Relaxed structures: amorphous Ta49Si26Mo19W6

A learned potential made each cell by melting and quenching, and DFT then relaxed it at 0 K.

A cell of the glass, with its volume free (Mo19Si26Ta48W6), relaxed in r2SCAN:
99
Lattice="11.7492 0 0 0 11.7492 0 0 0 11.7492" pbc="T T T"
Ta 8.646 1.585 0.017
Si 3.855 0.017 0.143
Ta 5.149 2.376 0.243
Ta 0.913 4.217 0.328
Ta 11.153 9.213 0.273
Ta 6.4 11.613 0.359
Mo 9.443 4.656 0.502
Mo 1.852 7.628 0.521
Si 4.483 7.422 0.685
Mo 6.49 5.676 0.839
Ta 1.889 1.511 0.994
Si 10.886 2.457 1.084
Si 11.529 6.404 1.169
Si 7.413 3.345 1.258
Ta 9.108 7.382 1.379
Si 0.293 11.319 1.569
Ta 2.446 10.172 1.771
W 9.698 0.018 1.892
Si 3.327 3.383 2.08
Ta 7.735 9.92 2.353
Mo 5.029 10.07 2.351
W 4.267 0.839 2.664
Si 10.138 9.424 2.697
Ta 7.054 0.989 2.838
Mo 1.735 5.394 2.756
Ta 6.34 7.716 2.863
Ta 7.895 5.264 3.015
Ta 4.664 5.575 2.988
Ta 3.187 7.829 2.998
Ta 9.218 2.789 3.103
Mo 5.82 3.35 3.068
Ta 0.33 7.964 3.139
Ta 10.72 5.157 3.206
Si 1.888 0.494 3.345
Ta 0.715 2.864 3.284
Si 10.71 0.877 4.09
Mo 0.191 10.448 4.108
Ta 8.999 7.613 4.23
W 3.075 3.295 4.536
Mo 9.009 10.688 4.663
Ta 3.048 10.4 4.802
Si 5.184 1.793 4.894
Si 3.031 5.794 4.91
Si 6.662 6.291 5.022
Ta 5.932 11.029 4.994
W 7.397 3.239 5.22
Si 11.174 6.654 5.262
Si 8.034 0.93 5.623
Si 10.708 2.764 5.59
Ta 1.618 7.835 5.59
Ta 4.527 7.958 5.585
Ta 1.298 1.235 5.725
Ta 0.878 4.514 5.885
Ta 9.225 5.037 5.86
Ta 5.065 4.315 5.986
Ta 7.222 8.733 5.988
Ta 10.417 8.957 6.372
Si 3.822 0.46 6.529
Si 0.896 10.278 6.472
Ta 10.543 0.186 6.597
W 6.047 1.45 7.227
Si 8.835 7.196 7.34
Mo 2.989 2.631 7.418
Mo 6.356 6.107 7.443
Mo 9.017 2.447 7.51
Ta 3.197 5.815 7.455
Ta 5.036 10.207 7.55
Ta 8.055 11.014 7.668
Si 6.984 3.749 7.879
Si 10.857 4.391 7.9
Ta 0.166 6.847 7.854
Mo 2.357 8.825 7.97
Ta 0.186 2.052 8.189
Si 4.616 7.807 8.318
Ta 2.051 11.565 8.371
W 11.235 10.38 8.817
Mo 8.806 5.302 8.916
Ta 7.125 8.427 8.901
Ta 4.681 3.678 9.096
Mo 1.372 4.434 9.066
Si 9.669 0.753 9.196
Mo 4.455 0.596 9.387
Mo 9.783 8.354 9.52
Mo 7.107 1.456 9.597
Si 6.414 10.7 9.758
Ta 2.687 6.692 9.955
Si 0.733 8.412 9.96
Ta 5.57 6.285 10.148
Ta 2.398 2.177 10.179
Ta 10.458 3.178 10.191
Ta 11.116 6.15 10.448
Mo 7.198 3.972 10.53
Ta 4.237 9.384 10.544
Mo 1.836 10.625 10.849
Ta 8.857 10.575 10.781
Si 8.194 6.582 10.88
Ta 11.526 0.572 10.956
Ta 3.681 4.758 11.704
Ta 6.76 8.617 11.733

A cell of the glass, with its volume free (Mo19Si26Ta50W6), relaxed in r2SCAN:
101
Lattice="11.8499 0 0 0 11.8499 0 0 0 11.8499" pbc="T T T"
W 1.962 2.752 0.011
Mo 4.912 6.107 0.08
Ta 11.112 1.908 0.222
Ta 9.202 6.678 0.248
Ta 2.202 7.272 0.2
Ta 7.332 4.611 0.442
Ta 0.149 5.117 0.427
Ta 3.907 9.395 0.59
Ta 5.436 11.608 0.823
Si 1.21 9.528 0.995
Ta 1.931 0.135 1.216
Ta 10.838 10.929 1.157
W 3.064 4.641 1.393
Ta 7.022 2 1.638
Ta 9.954 3.802 1.793
Si 6.665 6.886 1.851
Ta 4.084 1.975 2.032
Ta 11.237 7.87 2.043
W 7.924 11.02 2.157
Si 9.371 1.238 2.441
Mo 8.53 8.554 2.402
Si 1.4 6.216 2.54
Ta 5.747 4.364 2.705
Ta 4.168 6.685 2.703
Mo 11.841 1.146 2.79
Ta 1.023 3.558 2.782
Ta 5.64 9.236 2.777
Mo 8.805 5.936 2.879
Ta 2.474 8.65 3.128
Si 5.875 0.074 3.338
W 0.303 10.059 3.445
Mo 3.547 11.118 3.401
Si 2.295 1.424 3.799
Mo 8.138 3.636 3.841
Mo 3.669 3.509 4.25
Ta 11.197 5.365 4.169
Ta 9.854 11.206 4.241
Si 0.498 7.713 4.528
Mo 9.877 8.039 4.594
Ta 10.451 2.524 4.684
Ta 6.907 6.841 4.651
Ta 7.743 1.153 4.758
Ta 7.519 9.557 4.776
Si 4.737 5.666 4.979
Ta 2.204 5.812 5.016
Mo 4.38 8.402 5.231
Mo 0.603 0.191 5.25
Si 5.264 1.854 5.447
Si 2.499 10.226 5.487
Ta 1.369 3.161 5.716
Ta 5.252 11.024 5.739
Mo 9.066 5.219 5.852
Si 11.46 9.715 5.853
Ta 6.354 4.032 6.175
Ta 3.038 0.897 6.3
Si 2.076 7.825 6.549
Si 7.8 11.209 6.545
Si 8.546 7.601 6.65
Ta 10.207 0.541 6.843
Si 8.745 2.756 6.794
Si 3.758 3.84 6.803
Ta 11.338 7.028 6.932
Mo 4.389 6.666 7.238
Mo 9.56 9.735 7.38
Ta 11.157 3.943 7.454
Ta 6.444 8.925 7.518
Si 0.643 1.465 7.618
Mo 1.84 5.369 7.678
Ta 3.604 9.581 7.755
Mo 0.972 10.708 7.762
W 6.962 6.222 7.925
Ta 5.157 1.862 8.326
Si 9.386 5.574 8.318
Ta 7.795 0.679 8.65
Si 3.106 0.058 8.739
Ta 2.617 2.752 8.919
Si 11.501 8.838 8.857
W 1.875 7.714 9.003
Ta 7.497 3.628 9.06
Ta 4.931 4.817 9.097
Ta 10.131 1.97 9.324
Ta 9.113 7.806 9.479
Si 7.867 10.032 9.519
Mo 11.555 6.207 9.697
Ta 5.365 10.774 9.767
Ta 4.469 7.87 9.875
Ta 10.446 10.891 9.944
Si 0.308 3.598 10.05
Ta 0.857 0.794 10.132
Ta 2.486 5.166 10.419
Si 6.952 6.478 10.411
Ta 2.019 10.041 10.411
Si 6.237 1.335 10.649
Mo 9.787 4.455 10.617
Mo 3.634 0.799 10.992
Mo 11.511 8.339 11.241
Si 8.554 2.505 11.439
Ta 4.757 3.267 11.433
Ta 8.218 11.791 11.442
Ta 6.683 8.962 11.796
Si 9.236 9.326 11.809

A cell of the glass, with its volume free (Mo19Si26Ta48W6), relaxed in r2SCAN:
99
Lattice="11.7595 0 0 0 11.7595 0 0 0 11.7595" pbc="T T T"
Ta 8.75 7.133 0.135
Ta 9.782 0.095 0.38
Si 11.302 7.415 0.518
Si 7.704 1.794 0.572
Mo 1.82 6.347 0.738
Ta 10.978 4.835 0.831
Si 5.246 10.337 0.844
Si 2.786 1.965 0.861
Ta 5.265 1.149 1.08
Ta 3.944 4.662 1.379
Si 0.254 10.761 1.399
Ta 4.11 8.177 1.704
W 6.954 8.513 1.888
W 9.95 9.346 1.878
Ta 2.811 11.199 1.94
Mo 7.568 11.278 1.991
Ta 0.177 1.519 2.094
Mo 6.629 3.701 2.171
Si 8.744 4.905 2.257
Ta 1.592 3.942 2.432
Ta 0.943 8.552 2.431
Mo 9.222 2.214 2.48
Si 5.689 6.115 2.626
Si 0.456 6.114 3.048
Mo 3.875 2.011 3.232
Ta 9.854 7.008 3.229
Si 9.784 11.477 3.172
Si 6.495 1.531 3.363
Mo 2.94 6.589 3.431
Ta 5.354 10.791 3.394
Mo 10.962 3.948 3.658
Si 3.442 4.284 4.077
Ta 3.019 9.23 4.24
Ta 0.561 10.952 4.16
Ta 5.486 7.989 4.315
Ta 7.989 9.196 4.314
Si 1.149 2.105 4.475
Ta 7.491 6.053 4.546
Si 10.512 9.173 4.452
Ta 10.519 1.369 4.843
Ta 5.741 3.661 4.845
Ta 3.045 0.15 4.964
Ta 7.867 0.249 5.148
Ta 8.538 3.306 5.123
Mo 0.618 7.802 5.238
W 1.376 5.167 5.33
Si 10.164 5.408 5.52
Mo 5.454 1.286 5.807
Ta 4.283 5.732 5.936
Ta 2.871 2.801 6.193
Ta 5.245 10.422 6.206
Ta 9.458 7.678 6.49
Ta 11.618 3.367 6.617
Si 4.196 8.209 6.565
Ta 10.123 10.71 6.556
Ta 0.841 0.626 6.827
Ta 2.023 9.787 6.816
Si 7.744 9.837 6.75
Si 6.696 5.234 6.929
Mo 6.619 7.711 6.912
Si 2.238 7.035 7.105
Ta 9.557 1.669 7.429
Si 7.104 2.54 7.42
Ta 11.585 6.119 7.63
Mo 4.657 3.642 7.701
Mo 3.658 0.239 7.802
W 8.984 4.519 7.868
Mo 2.183 4.761 8.166
W 11.424 9.048 8.169
Ta 7.063 11.735 8.208
Ta 4.739 6.515 8.701
Ta 4.008 9.312 8.922
Ta 2.198 2.067 9.041
Ta 8.659 9.063 9.125
W 7.592 6.668 9.179
Si 1.531 10.8 9.21
Mo 11.31 1.109 9.349
Ta 10.938 3.837 9.439
Ta 6.51 4.315 9.365
Si 9.339 11.447 9.441
Ta 5.278 1.824 9.455
Mo 1.62 7.846 9.47
Mo 10.225 6.671 9.795
Ta 8.384 2.149 9.876
Si 0.849 5.623 10.275
Ta 3.567 4.554 10.396
Ta 6.122 8.665 10.738
Ta 3.842 11.592 10.689
Ta 11.051 9.61 10.81
Mo 6.911 11.49 10.865
Si 3.75 7.279 10.98
Mo 8.546 4.501 11.192
Ta 1.067 0.495 11.332
Mo 1.211 3.354 11.273
Si 10.596 2.441 11.633
Si 5.829 3.377 11.578
Ta 2.259 9.456 11.587
Ta 6.052 6.005 11.733
Si 8.354 9.683 11.729

A cell of the glass, with its volume free (Mo19Si26Ta50W6), relaxed in r2SCAN:
101
Lattice="11.8598 0 0 0 11.8598 0 0 0 11.8598" pbc="T T T"
Ta 2.538 7.961 0.104
Si 5.407 3.583 0.449
Si 2.172 5.394 0.37
Ta 4.714 6.121 0.429
Ta 7.225 1.26 0.59
Si 2.55 10.506 0.576
Si 1.625 2.144 0.665
Ta 9.867 8.597 0.691
Ta 7.248 7.086 0.878
W 0.13 4.116 0.986
Ta 7.234 9.943 0.956
Ta 9.798 2.444 1.197
Ta 9.793 5.608 1.347
Ta 0.122 11.799 1.5
Mo 0.376 7.407 1.746
Ta 4.439 9.258 1.974
Ta 2.95 0.525 2.162
Mo 5.199 1.923 2.438
Ta 8.998 11.495 2.367
Ta 3.123 3.659 2.524
Si 5.853 11.438 2.544
Mo 3.092 6.742 2.599
Mo 5.693 4.795 2.684
Ta 1.714 9.581 2.836
Mo 0.751 2.248 2.948
Si 8.49 8.284 2.864
W 0.981 5.281 3.132
Ta 7.89 2.657 3.224
Mo 8.111 5.42 3.474
Si 10.343 1.371 3.65
Ta 5.814 7.18 3.607
Ta 10.49 6.802 3.904
Ta 10.728 9.651 4.047
Ta 10.652 3.947 4.055
Mo 7.465 10.24 4.137
Si 1.053 7.524 4.336
Ta 3.844 11.004 4.429
Ta 0.88 11.848 4.374
Si 5.153 3.268 4.571
W 3.458 8.209 4.736
Ta 6.421 0.973 4.83
W 3.086 1.755 4.948
Si 1.471 3.654 4.905
Ta 3.543 5.388 4.971
Ta 8.023 7.74 5.31
Si 5.664 9.161 5.272
W 9.002 0.187 5.463
Mo 8.834 2.908 5.73
Si 1.529 9.755 5.685
Mo 6.55 5.043 5.75
Mo 11.76 1.886 5.86
Mo 0.436 5.674 6.029
Ta 9.357 5.525 6.174
Si 9.206 9.691 6.316
Ta 11.12 7.961 6.544
Si 4.821 0.199 6.564
Si 2.428 7.224 6.841
Ta 5.393 7.173 6.828
Ta 11.348 11.054 6.771
Ta 2.299 0.175 7.249
Ta 4.761 2.723 7.185
Ta 3.835 9.586 7.166
Ta 6.867 10.364 7.216
Mo 2.001 3.273 7.342
Si 9.828 1.417 7.524
Si 3.59 5.191 7.536
W 7.255 1.194 7.606
Ta 11.101 3.711 7.678
Ta 8.254 7.697 8.061
Si 5.833 4.816 8.303
Ta 8.322 4.333 8.535
Mo 9.216 11.061 8.503
Si 10.424 6.16 8.553
Ta 1.259 5.698 8.747
Mo 0.105 1.392 8.824
Si 5.65 8.875 8.924
Ta 4.842 0.009 9.04
Si 3.089 1.944 9.126
Si 0.631 10.666 9.072
Ta 3.707 7.201 9.311
Ta 10.504 8.82 9.445
Si 1.284 8.205 9.478
Ta 6.085 2.392 9.94
Ta 9.003 1.888 10.006
Mo 6.368 6.55 9.987
Ta 3.107 9.948 9.962
Ta 3.836 4.405 10.09
Si 7.271 11.746 10.098
Mo 7.735 9.157 10.329
Mo 1.335 3.513 10.37
Ta 10.492 4.156 10.521
Ta 8.916 6.556 10.606
Mo 1.812 0.37 10.726
Ta 11.739 6.609 11.055
Si 11.383 1.601 11.239
Si 5.282 8.557 11.376
Ta 9.636 11.29 11.423
Ta 0.344 9.606 11.531
Mo 3.885 1.913 11.563
Ta 7.82 4.168 11.701
Ta 4.984 11.426 11.772

A cell of the glass, with its volume free (Mo19Si26Ta48W6), relaxed in r2SCAN:
99
Lattice="11.7714 0 0 0 11.7714 0 0 0 11.7714" pbc="T T T"
Ta 10.772 10.959 0.128
Ta 4.598 3.277 0.298
Ta 6.833 5.942 0.442
Ta 11.328 3.701 0.714
Ta 3.89 6.073 0.681
Ta 1.015 8.569 0.705
Ta 6.693 1.467 1.201
Ta 8.121 3.831 1.536
Si 0.83 5.937 1.516
Si 7.097 8.304 1.471
Si 10.324 8.604 1.587
Ta 1.928 11.184 1.593
Mo 9.632 1.35 1.669
Ta 4.259 8.705 1.668
Ta 2.36 3.871 1.812
Si 5.554 11.062 1.909
Mo 9.982 5.904 2.044
Ta 8.417 10.454 2.018
Ta 3.812 1.436 2.476
Ta 0.432 1.743 2.627
Ta 5.233 4.093 2.809
Mo 5.793 6.781 3.001
Si 10.201 3.523 3.075
Si 2.108 8.911 3.051
Ta 2.813 6.285 3.188
Ta 11.269 10.343 3.223
Mo 0.095 7.587 3.431
Ta 6.364 9.327 3.737
Ta 8.933 7.966 3.752
Ta 3.822 10.677 3.845
Mo 8.043 2.571 3.931
W 0.531 4.61 3.885
Si 9.311 0.24 3.961
Ta 6.601 0.324 4.032
Si 1.766 0.433 4.318
Mo 2.943 3.154 4.341
Ta 7.558 5.283 4.271
Si 10.404 6.047 4.653
Ta 4.011 8.102 4.941
Si 4.352 1.038 5.201
Si 10.25 2.426 5.293
Ta 4.503 5.393 5.334
Ta 1.605 9.74 5.411
Ta 6.026 3.015 5.473
W 1.44 6.972 5.643
Ta 8.485 9.983 5.566
Ta 11.233 11.659 5.715
Mo 0.856 2.296 5.948
Mo 6.544 7.613 5.865
Si 1.878 4.592 6.216
Ta 10.834 8.424 6.24
Ta 5.063 10.283 6.232
Ta 8.229 1.014 6.293
Si 8.424 3.872 6.464
Mo 8.749 6.52 6.462
Ta 11.033 4.793 6.812
W 2.6 0.141 6.867
Ta 3.742 2.937 6.967
Mo 6.272 5.366 7.205
Si 2.935 8.326 7.394
Ta 5.555 0.833 7.609
Ta 10.104 2.292 7.941
Mo 3.46 5.74 7.943
Mo 0.954 9.777 7.933
Si 0.355 0.626 8
Ta 9.978 10.835 8.117
Mo 6.921 2.997 8.304
Mo 0.994 6.339 8.285
Mo 5.266 8.024 8.287
Mo 8.56 8.254 8.333
Ta 6.983 10.355 8.3
Ta 1.476 3.081 8.504
Si 10.389 6.66 8.581
Si 8.144 0.823 8.875
Ta 8.365 5.114 9.019
Ta 4.075 10.302 9.075
Si 3.374 1.011 9.24
W 4.28 3.24 9.515
Ta 11.081 4.298 9.687
Ta 11.111 8.828 9.795
Si 7.025 7.299 9.945
Mo 5.187 5.592 10.022
Ta 2.473 7.698 9.998
Si 8.793 9.953 10.234
Ta 1.337 11.297 10.182
W 6.065 1.001 10.276
Si 11.426 1.648 10.388
Ta 2.161 4.749 10.707
Ta 9.014 2.431 10.801
Si 6.775 3.593 10.816
Si 4.872 8.041 10.897
W 11.59 6.506 11.063
Ta 6.353 10.134 11.323
Si 3.029 9.772 11.399
Si 8.287 0.094 11.541
Si 9.353 5.194 11.471
Mo 8.889 7.84 11.512
Mo 4.079 0.206 11.735
Ta 1.898 1.913 11.717

A cell of the glass, with its volume free (Mo19Si26Ta50W6), relaxed in r2SCAN:
101
Lattice="11.8273 0 0 0 11.8273 0 0 0 11.8273" pbc="T T T"
Ta 4.063 5.59 0.074
Ta 1.321 11.147 0.098
Si 3.807 3.051 0.215
Mo 11.622 1.418 0.46
Ta 6.738 6.179 0.822
Ta 1.303 3.965 0.912
W 9.285 6.576 1.313
Mo 2.514 1.401 1.383
Mo 10.523 3.851 1.614
Ta 4.232 8.085 1.644
Si 9.365 9.063 1.716
Ta 6.846 8.938 1.806
Si 5.312 4.171 1.968
Ta 4.253 10.967 2.013
Ta 8.992 1.296 2.058
W 0.049 6.474 2.079
Ta 1.499 8.952 2.126
Ta 11.084 10.816 2.339
Ta 5.499 1.702 2.431
Mo 2.559 6.04 2.596
Si 6.981 11.408 2.607
Ta 7.867 4.036 2.697
Si 1.721 11.378 2.785
Ta 0.279 1.758 3.01
Mo 5.29 6.317 3.144
Ta 3.003 3.337 3.22
Si 0.464 4.364 3.491
Ta 7.961 7.132 3.628
Si 9.951 5.5 3.657
Mo 10.5 8.128 3.959
Mo 8.667 10.177 4.019
Si 10.124 0.419 4.251
Mo 3.071 0.925 4.371
Ta 5.945 9.047 4.424
Ta 3.188 9.943 4.375
Ta 7.64 1.494 4.525
W 9.983 3.059 4.466
Si 5.377 11.677 4.482
Ta 5.529 3.906 4.644
Ta 1.147 7.609 4.554
Ta 0.379 10.666 4.955
W 3.768 7.385 5.105
W 2.319 5.114 5.166
Si 6.258 6.568 5.491
Ta 0.724 2.768 5.597
Ta 8.184 4.684 5.772
Mo 11.462 5.583 5.827
Si 3.316 2.98 5.978
Mo 8.299 7.987 6.25
Ta 5.444 1.635 6.422
W 9.586 10.138 6.548
Ta 7.13 10.962 6.601
Ta 10.582 0.847 6.691
Ta 11.422 8.177 6.753
Mo 2.18 9.304 6.756
Ta 4.312 10.84 6.815
Ta 2.039 0.73 7.011
Si 8.254 2.173 6.967
Ta 4.422 5.322 6.962
Si 1.872 6.745 7.147
Ta 5.459 8.335 7.194
Mo 10.483 3.787 7.369
Si 6.36 3.743 7.591
Si 9.583 6.252 7.705
Si 0.196 10.594 7.656
Ta 1.808 4.194 7.845
Mo 6.878 6.26 8.069
Si 0.328 2.198 8.211
Si 7.615 8.917 8.539
Si 4.17 0.987 8.69
Si 3.717 8.982 8.818
Si 9.681 1.915 8.873
Ta 8.369 4.11 9.107
Ta 8.598 11.401 9.145
Mo 6.718 1.594 9.15
Ta 0.059 6.257 9.154
Ta 10.214 8.975 9.169
Mo 2.47 11.058 9.246
Mo 3.506 6.448 9.278
Mo 1.136 8.7 9.258
Ta 5.752 10.7 9.327
Ta 4.411 3.513 9.446
Ta 11.525 0.267 9.712
Ta 2.012 1.942 10.221
Ta 11.283 3.494 10.3
Si 2.014 4.645 10.336
Si 6.174 5.319 10.257
Ta 8.668 6.673 10.299
Ta 5.679 7.844 10.337
Mo 9.05 1.95 11.221
Ta 8.034 9.169 11.158
Ta 4.404 0.647 11.296
Ta 3.077 9.186 11.263
Si 11.135 5.719 11.6
Ta 6.426 3.109 11.691
Mo 1.731 6.839 11.722
Ta 11.302 8.405 11.745
Ta 9.893 11.069 11.747
Ta 7.12 0.127 11.821
Si 8.705 4.434 11.781
Si 5.46 9.978 11.779
